Relaxed crystal structures

Tc2Fe7 (P-3m1), relaxed in r2SCAN:
{"group": "P-3m1", "cell": {"a": 4.109, "c": 7.518}, "sites": [["Tc", "2d", "1/3", "2/3", 0.2256], ["Fe", "1a", 0, 0, 0], ["Fe", "2c", 0, 0, 0.3376], ["Fe", "2d", "1/3", "2/3", 0.5569], ["Fe", "2d", "1/3", "2/3", 0.8899]]}

Mn2Os7 (P-3m1), relaxed in r2SCAN:
{"group": "P-3m1", "cell": {"a": 4.239, "c": 7.999}, "sites": [["Mn", "2d", "1/3", "2/3", 0.1663], ["Os", "1a", 0, 0, 0], ["Os", "2c", 0, 0, 0.3335], ["Os", "2d", "1/3", "2/3", 0.503], ["Os", "2d", "1/3", "2/3", 0.8393]]}

Mn2Ru7 (P-3m1), relaxed in r2SCAN:
{"group": "P-3m1", "cell": {"a": 4.227, "c": 7.911}, "sites": [["Mn", "2d", "1/3", "2/3", 0.1718], ["Ru", "1a", 0, 0, 0], ["Ru", "2c", 0, 0, 0.3357], ["Ru", "2d", "1/3", "2/3", 0.5029], ["Ru", "2d", "1/3", "2/3", 0.8399]]}

Re2Fe7 (P-3m1), relaxed in r2SCAN:
{"group": "P-3m1", "cell": {"a": 4.109, "c": 7.514}, "sites": [["Re", "2d", "1/3", "2/3", 0.2261], ["Fe", "1a", 0, 0, 0], ["Fe", "2c", 0, 0, 0.337], ["Fe", "2d", "1/3", "2/3", 0.5589], ["Fe", "2d", "1/3", "2/3", 0.8899]]}

Re2Fe7 (C2/m), relaxed in r2SCAN:
{"group": "C2/m", "cell": {"a": 8.673, "b": 4.145, "c": 7.534, "beta": 125.65}, "sites": [["Re", "4i", 0.3327, 0, 0.7796], ["Fe", "2a", 0, 0, 0], ["Fe", "4i", -0.0019, 0, 0.6665], ["Fe", "4i", 0.3298, 0, 0.1144], ["Fe", "4i", 0.3353, 0, 0.4458]]}

V2Fe7 (P-3m1), relaxed in r2SCAN:
{"group": "P-3m1", "cell": {"a": 4.08, "c": 7.484}, "sites": [["V", "2d", "1/3", "2/3", 0.2222], ["Fe", "1a", 0, 0, 0], ["Fe", "2c", 0, 0, 0.3346], ["Fe", "2d", "1/3", "2/3", 0.5547], ["Fe", "2d", "1/3", "2/3", 0.89]]}
